Relaxed structures: F-43m GaP(111)B on R-3m RbHoS2(0001)

4 cells of GaP(111)B on 4 of RbHoS2(0001), with [01-1] along [1-210]; the film is strained by +4.7% and +4.7% in the plane and −1.8% along its normal. The learned potential PET-MAD placed the film on the substrate, for up to three pairs of terminations. DFT then relaxed up to 6 Å on each side of the interface, with the rest of the substrate held and the rest of the film rigid, and the same atoms of each slab alone.

The interface (32 Ga, 12 Ho, 32 P, 12 Rb and 24 S atoms), relaxed in r2SCAN+rVV10:
112
Lattice="-8.0449 0 0 4.0225 -6.9671 0 0 0 60.48" pbc="T T F"
Rb -2.035 -3.498 7.056
Rb -4.047 -0.014 7.056
S -4.022 -4.642 9.135
S -0.009 -4.648 9.112
S -6.033 -1.158 9.135
S -2.02 -1.164 9.112
Ho -2.034 -5.817 10.619
Ho 2.021 -5.801 10.581
Ho -4.045 -2.333 10.619
Ho 0.01 -2.317 10.581
S 0.01 -6.958 12.095
S -2.001 -3.474 12.095
S 1.995 -3.49 12.094
S -0.016 -0.006 12.094
Rb -4.022 -4.645 14.408
Rb 0 -4.645 14.408
Rb -6.034 -1.161 14.408
Rb -2.011 -1.161 14.408
S -2.011 -5.806 16.746
S 2.011 -5.806 16.746
S -4.022 -2.322 16.746
S 0 -2.322 16.746
Ho -2.011 -3.484 18.21
Ho 2.011 -3.484 18.21
Ho -4.022 0 18.21
Ho 0 0 18.21
S -4.022 -4.645 19.675
S 0 -4.645 19.675
S -6.034 -1.161 19.675
S -2.011 -1.161 19.675
Rb -2.011 -5.806 22.013
Rb 2.011 -5.806 22.013
Rb -4.022 -2.322 22.013
Rb 0 -2.322 22.013
S 1.96 -3.466 24.338
S -0.021 -0.051 24.35
S -4.029 0 24.332
S -1.962 -3.449 24.387
Ho -4.059 -4.654 25.787
Ho 0.018 -4.687 25.847
Ho -6.035 -1.146 25.81
Ho -2.084 -1.103 25.812
S -2.047 -5.813 27.158
S 2.025 -5.813 27.221
S -4.069 -2.295 27.153
S 0.155 -2.431 27.663
Rb -2.479 -3.609 29.341
Rb -0.099 -6.906 29.357
Ga 0.797 -2.749 29.903
P -4.447 -4.593 31.532
P -0.169 -4.423 31.592
P -6.39 -1.249 31.628
P -2.292 -1.146 31.652
Ga -2.47 -5.713 32.235
Ga 1.762 -5.805 32.413
Ga -4.269 -2.364 32.425
Ga -0.397 -2.215 32.59
P -2.293 -5.788 34.655
P 1.689 -5.765 34.775
P -4.345 -2.293 34.782
P -0.304 -2.288 34.894
Ga -0.301 -6.944 35.484
Ga 3.713 -6.909 35.486
Ga -2.338 -3.466 35.485
Ga 1.717 -3.464 35.51
P -0.297 -6.943 37.857
P 3.725 -6.943 37.857
P -2.309 -3.459 37.857
P 1.714 -3.459 37.857
Ga -4.32 -4.62 38.584
Ga -0.297 -4.62 38.584
Ga -6.331 -1.137 38.584
Ga -2.308 -1.137 38.584
P -4.32 -4.62 40.94
P -0.297 -4.62 40.94
P -6.331 -1.137 40.94
P -2.309 -1.137 40.94
Ga -2.308 -5.782 41.666
Ga 1.714 -5.782 41.666
Ga -4.32 -2.298 41.666
Ga -0.297 -2.298 41.666
P -2.309 -5.781 44.023
P 1.714 -5.781 44.023
P -4.32 -2.298 44.023
P -0.297 -2.298 44.023
Ga -0.297 -6.943 44.749
Ga 3.725 -6.943 44.749
Ga -2.308 -3.459 44.749
Ga 1.714 -3.459 44.749
P -0.297 -6.943 47.105
P 3.725 -6.943 47.105
P -2.309 -3.459 47.105
P 1.714 -3.459 47.105
Ga -4.32 -4.62 47.832
Ga -0.297 -4.62 47.832
Ga -6.331 -1.137 47.832
Ga -2.308 -1.137 47.832
P -4.317 -4.62 50.188
P -0.3 -4.621 50.188
P -6.33 -1.137 50.179
P -2.308 -1.142 50.189
Ga -2.309 -5.776 50.939
Ga 1.714 -5.782 50.874
Ga -4.315 -2.303 50.942
Ga -0.302 -2.303 50.941
P 1.717 -5.79 53.284
P -2.306 -5.628 53.338
P -4.182 -2.385 53.344
P -0.437 -2.387 53.341
Ga 1.713 -3.293 53.421
Ga -4.468 -0.068 53.423
Ga -0.143 -0.07 53.423

The strained slab of F-43m GaP(111)B alone (32 Ga and 32 P atoms), relaxed in r2SCAN+rVV10:
64
Lattice="-8.0449 0 0 4.0225 -6.9671 0 0 0 35.84" pbc="T T F"
Ga 1.667 -3.442 6.492
P -2.339 -1.129 7.395
P -4.498 -4.528 7.592
P -0.203 -4.539 7.598
P -6.363 -1.274 7.6
Ga -2.349 -5.768 7.982
Ga 1.678 -5.934 8.396
Ga -4.214 -2.206 8.398
Ga -0.468 -2.21 8.402
P -2.342 -5.775 10.485
P 1.684 -5.78 10.732
P -4.346 -2.29 10.733
P -0.332 -2.29 10.738
Ga -0.339 -6.93 11.383
Ga 3.708 -6.929 11.382
Ga -2.339 -3.47 11.382
Ga 1.685 -3.454 11.398
P -0.321 -6.943 13.753
P 3.702 -6.943 13.753
P -2.332 -3.459 13.753
P 1.69 -3.459 13.753
Ga -4.343 -4.621 14.48
Ga -0.321 -4.621 14.48
Ga -6.354 -1.137 14.48
Ga -2.332 -1.137 14.48
P -4.343 -4.621 16.836
P -0.321 -4.621 16.836
P -6.354 -1.137 16.836
P -2.332 -1.137 16.836
Ga -2.332 -5.782 17.562
Ga 1.691 -5.782 17.562
Ga -4.343 -2.298 17.562
Ga -0.321 -2.298 17.562
P -2.332 -5.782 19.919
P 1.69 -5.782 19.919
P -4.343 -2.298 19.919
P -0.321 -2.298 19.919
Ga -0.321 -6.943 20.645
Ga 3.702 -6.943 20.645
Ga -2.332 -3.46 20.645
Ga 1.691 -3.46 20.645
P -0.321 -6.943 23.002
P 3.702 -6.943 23.002
P -2.332 -3.459 23.002
P 1.69 -3.459 23.002
Ga -4.343 -4.621 23.728
Ga -0.321 -4.621 23.728
Ga -6.354 -1.137 23.728
Ga -2.332 -1.137 23.728
P -4.341 -4.62 26.084
P -0.323 -4.621 26.084
P -6.354 -1.137 26.075
P -2.331 -1.142 26.085
Ga -2.332 -5.776 26.835
Ga 1.69 -5.783 26.77
Ga -4.338 -2.303 26.838
Ga -0.325 -2.303 26.837
P 1.693 -5.79 29.18
P -2.329 -5.628 29.234
P -4.206 -2.386 29.239
P -0.46 -2.387 29.237
Ga 1.69 -3.294 29.317
Ga -4.491 -0.068 29.32
Ga -0.166 -0.07 29.319

The interface (32 Ga, 12 Ho, 32 P, 12 Rb and 24 S atoms), relaxed in r2SCAN+rVV10:
112
Lattice="-8.0449 0 0 4.0225 -6.9671 0 0 0 64" pbc="T T F"
Rb -2.035 -3.498 7.233
Rb -4.047 -0.014 7.233
S -4.022 -4.642 9.312
S -0.009 -4.648 9.289
S -6.033 -1.158 9.312
S -2.02 -1.164 9.289
Ho -2.034 -5.817 10.796
Ho 2.021 -5.801 10.758
Ho -4.045 -2.333 10.796
Ho 0.01 -2.317 10.758
S 0.01 -6.958 12.272
S -2.001 -3.474 12.272
S 1.995 -3.49 12.271
S -0.016 -0.006 12.271
Rb -4.022 -4.645 14.585
Rb 0 -4.645 14.585
Rb -6.034 -1.161 14.585
Rb -2.011 -1.161 14.585
S -2.011 -5.806 16.923
S 2.011 -5.806 16.923
S -4.022 -2.322 16.923
S 0 -2.322 16.923
Ho -2.011 -3.484 18.387
Ho 2.011 -3.484 18.387
Ho -4.022 0 18.387
Ho 0 0 18.387
S -4.022 -4.645 19.852
S 0 -4.645 19.852
S -6.034 -1.161 19.852
S -2.011 -1.161 19.852
Rb -2.011 -5.806 22.19
Rb 2.011 -5.806 22.19
Rb -4.022 -2.322 22.19
Rb 0 -2.322 22.19
S -4.007 -6.955 24.514
S -6.02 -3.468 24.514
S -2.017 -3.483 24.508
S -4.032 -0.002 24.511
Ho -4.033 -4.642 26.023
Ho 0.013 -4.63 25.985
Ho -6.049 -1.16 26.033
Ho -1.999 -1.146 25.985
S -1.999 -5.789 27.437
S 2.004 -5.802 27.405
S -4.014 -2.301 27.437
S -0.018 -2.324 27.424
Rb -2.037 -3.478 29.643
Rb 0.058 -6.913 29.67
P -1.781 -5.592 32.526
P 2.295 -5.607 32.49
P -3.752 -2.166 32.535
Ga -3.782 -4.467 33.433
Ga 0.273 -4.982 33.49
Ga -5.322 -0.709 33.479
Ga -2.212 -0.688 33.495
P -3.761 -4.45 35.789
P 0.266 -4.431 35.776
P -5.78 -0.972 35.772
P -1.726 -0.977 35.776
Ga -3.756 -6.751 36.495
Ga 0.271 -6.771 36.502
Ga -5.753 -3.296 36.494
Ga -1.764 -3.299 36.493
P -3.765 -6.766 38.863
P 0.257 -6.766 38.863
P -5.777 -3.283 38.863
P -1.754 -3.283 38.863
Ga -1.754 -5.605 39.589
Ga 2.268 -5.605 39.589
Ga -3.766 -2.122 39.589
Ga 0.257 -2.122 39.589
P -1.754 -5.605 41.946
P 2.268 -5.605 41.946
P -3.766 -2.121 41.946
P 0.257 -2.121 41.946
Ga -3.766 -4.444 42.672
Ga 0.257 -4.444 42.672
Ga -5.777 -0.96 42.672
Ga -1.754 -0.96 42.672
P -3.765 -4.444 45.028
P 0.257 -4.444 45.028
P -5.777 -0.96 45.028
P -1.754 -0.96 45.028
Ga -3.766 -6.766 45.755
Ga 0.257 -6.766 45.755
Ga -5.777 -3.283 45.755
Ga -1.754 -3.283 45.755
P -3.765 -6.766 48.111
P 0.257 -6.766 48.111
P -5.777 -3.283 48.111
P -1.754 -3.283 48.111
Ga -1.754 -5.605 48.837
Ga 2.268 -5.605 48.837
Ga -3.766 -2.122 48.837
Ga 0.257 -2.122 48.837
P 2.265 -5.548 51.191
P -3.82 -2.152 51.191
P 0.303 -2.151 51.191
P -1.756 -5.606 51.266
Ga -1.759 -0.961 51.523
Ga -3.747 -4.457 52.041
Ga 0.235 -4.456 52.045
Ga -5.779 -0.938 52.042
P -1.764 -0.965 53.752
P -3.748 -4.463 54.511
P 0.221 -4.464 54.516
P -5.787 -0.926 54.512
Ga -5.787 -3.283 54.663
Ga 0.582 -6.963 55.105
Ga 3.935 -6.96 55.098
Ga -1.764 -2.907 55.1
P -1.762 -0.973 56.77

The strained slab of F-43m GaP(111)B alone (32 Ga and 32 P atoms), relaxed in r2SCAN+rVV10:
64
Lattice="-8.0449 0 0 4.0225 -6.9671 0 0 0 38.4" pbc="T T F"
P -1.767 -5.579 7.106
P 2.331 -5.584 7.109
P -3.736 -2.159 7.109
Ga 0.283 -4.993 8.04
Ga -3.741 -4.44 8.045
Ga -5.272 -0.681 8.04
Ga -2.208 -0.68 8.042
P 0.278 -4.402 10.328
P -5.787 -0.973 10.328
P -1.698 -0.975 10.329
P -3.745 -4.438 10.39
Ga 0.28 -6.762 11.057
Ga -3.744 -6.742 11.062
Ga -5.741 -3.286 11.062
Ga -1.75 -3.287 11.062
P -3.75 -6.759 13.426
P 0.273 -6.759 13.426
P -5.761 -3.276 13.426
P -1.738 -3.276 13.426
Ga -1.738 -5.598 14.153
Ga 2.284 -5.598 14.153
Ga -3.75 -2.115 14.153
Ga 0.273 -2.115 14.153
P -1.738 -5.598 16.509
P 2.284 -5.598 16.509
P -3.75 -2.114 16.509
P 0.273 -2.114 16.509
Ga -3.75 -4.437 17.235
Ga 0.273 -4.437 17.235
Ga -5.761 -0.953 17.235
Ga -1.738 -0.953 17.235
P -3.75 -4.437 19.591
P 0.273 -4.437 19.591
P -5.761 -0.953 19.591
P -1.738 -0.953 19.591
Ga -3.75 -6.759 20.318
Ga 0.273 -6.759 20.318
Ga -5.761 -3.276 20.318
Ga -1.738 -3.276 20.318
P -3.75 -6.759 22.674
P 0.273 -6.759 22.674
P -5.761 -3.276 22.674
P -1.738 -3.276 22.674
Ga -1.738 -5.598 23.401
Ga 2.284 -5.598 23.401
Ga -3.75 -2.115 23.401
Ga 0.273 -2.115 23.401
P -1.74 -5.599 25.83
P 2.281 -5.541 25.754
P -3.804 -2.145 25.755
P 0.319 -2.144 25.754
Ga -1.743 -0.954 26.087
Ga -3.731 -4.45 26.604
Ga 0.251 -4.449 26.609
Ga -5.763 -0.931 26.606
P -1.748 -0.958 28.315
P -3.733 -4.456 29.074
P 0.237 -4.457 29.079
P -5.771 -0.919 29.076
Ga -5.771 -3.276 29.227
Ga 0.598 -6.956 29.668
Ga 3.95 -6.953 29.661
Ga -1.748 -2.9 29.663
P -1.746 -0.966 31.333
